Relaxed crystal structures

Cu2Ta3S6 (P63/mmc), relaxed in r2SCAN:
{"group": "P6_3/mmc", "cell": {"a": 10.055, "c": 13.056}, "sites": [["Cu", "12k", 0.7809, 0.5618, 0.4642], ["Ta", "6h", 0.111, 0.222, 0.25], ["Ta", "6h", 0.4442, 0.8884, 0.25], ["Ta", "6h", 0.7784, 0.5568, 0.25], ["S", "12k", 0.2221, 0.4442, 0.3679], ["S", "12k", 0.5535, 0.107, 0.3707], ["S", "12k", 0.8913, 0.7826, 0.3697]]}

Ag2Ta3S6 (P63/mmc), relaxed in r2SCAN:
{"group": "P6_3/mmc", "cell": {"a": 10.077, "c": 14.5}, "sites": [["Ag", "12k", 0.7826, 0.5652, 0.4781], ["Ta", "6h", 0.1106, 0.2212, 0.25], ["Ta", "6h", 0.4436, 0.8872, 0.25], ["Ta", "6h", 0.779, 0.558, 0.25], ["S", "12k", 0.222, 0.444, 0.356], ["S", "12k", 0.5536, 0.1072, 0.3561], ["S", "12k", 0.8913, 0.7826, 0.3569]]}

Ta3Pd2S6 (P63/mmc), relaxed in r2SCAN:
{"group": "P6_3/mmc", "cell": {"a": 10.067, "c": 13.755}, "sites": [["Pd", "12k", 0.7709, 0.5418, 0.4651], ["Ta", "6h", 0.1115, 0.223, 0.25], ["Ta", "6h", 0.4417, 0.8834, 0.25], ["Ta", "6h", 0.7748, 0.5496, 0.25], ["S", "12k", 0.2212, 0.4424, 0.3636], ["S", "12k", 0.5498, 0.0996, 0.3621], ["S", "12k", 0.8896, 0.7792, 0.3619]]}

NiTa24S49 (Cm), relaxed in r2SCAN:
{"group": "Cm", "cell": {"a": 29.021, "b": 16.637, "c": 6.692, "beta": 106.89}, "sites": [["Ni", "2a", 0.9772, 0, 0.9996], ["Ta", "2a", 0.2, 0, 0.0006], ["Ta", "2a", 0.4009, 0, 0.0004], ["Ta", "2a", 0.5995, 0, -0.0005], ["Ta", "2a", 0.7992, 0, -0.0001], ["Ta", "4b", 0.0001, 0.1987, -0.0004], ["Ta", "4b", 0.1994, 0.2023, -0.0001], ["Ta", "4b", 0.4004, 0.2012, 0.0003], ["Ta", "4b", 0.6013, 0.2026, -0.0004], ["Ta", "4b", 0.7988, 0.1986, 0.0003], ["Ta", "4b", 0.001, 0.3984, 0], ["Ta", "4b", 0.2, 0.3988, -0.0003], ["Ta", "4b", 0.3987, 0.4004, 0], ["Ta", "4b", 0.6063, 0.3898, 0.0001], ["Ta", "4b", 0.8002, 0.399, 0.0005], ["S", "2a", 0.2834, 0, 0.2416], ["S", "2a", 0.4837, 0, 0.2412], ["S", "2a", 0.6823, 0, 0.2407], ["S", "2a", 0.8817, 0, 0.2438], ["S", "4b", 0.0827, 0.1962, 0.2457], ["S", "4b", 0.2829, 0.2007, 0.242], ["S", "4b", 0.4831, 0.2019, 0.2425], ["S", "4b", 0.6828, 0.1988, 0.2447], ["S", "4b", 0.8822, 0.2, 0.2425], ["S", "4b", 0.0833, 0.3985, 0.2419], ["S", "4b", 0.2826, 0.4007, 0.2444], ["S", "4b", 0.4814, 0.4027, 0.2368], ["S", "4b", 0.6851, 0.4, 0.2482], ["S", "4b", 0.8833, 0.4, 0.2425], ["S", "2a", 0.0563, 0, 0.9994], ["S", "2a", 0.2511, 0, 0.7594], ["S", "2a", 0.4513, 0, 0.7594], ["S", "2a", 0.65, 0, 0.7588], ["S", "2a", 0.8491, 0, 0.7563], ["S", "4b", 0.0498, 0.196, 0.754], ["S", "4b", 0.2506, 0.2007, 0.7585], ["S", "4b", 0.4506, 0.2018, 0.7578], ["S", "4b", 0.65, 0.1989, 0.7548], ["S", "4b", 0.8498, 0.2001, 0.7586], ["S", "4b", 0.0508, 0.3985, 0.7578], ["S", "4b", 0.25, 0.4006, 0.7557], ["S", "4b", 0.4495, 0.4025, 0.7631], ["S", "4b", 0.6518, 0.4002, 0.752], ["S", "4b", 0.8508, 0.4001, 0.7587]]}

Ta16S31 (R3m), relaxed in r2SCAN:
{"group": "R3m", "cell": {"a": 13.399, "c": 19.188}, "sites": [["Ta", "3a", 0, 0, 0.6667], ["Ta", "9b", 0.9022, 0.0978, 0.9978], ["Ta", "9b", 0.1668, 0.8332, 0.9993], ["Ta", "9b", 0.4161, 0.5839, 0.0004], ["Ta", "18c", 0.6706, 0.0882, 0.0001], ["S", "3a", 0, 0, 0.9596], ["S", "9b", 0.2493, 0.7507, 0.0807], ["S", "9b", 0.5004, 0.4996, 0.0797], ["S", "9b", 0.749, 0.251, 0.082], ["S", "18c", 0.7494, 0.9981, 0.0817], ["S", "9b", 0.2499, 0.7501, 0.9194], ["S", "9b", 0.5003, 0.4997, 0.9209], ["S", "9b", 0.7487, 0.2513, 0.9184], ["S", "18c", 0.7458, 0.9987, 0.9165]]}
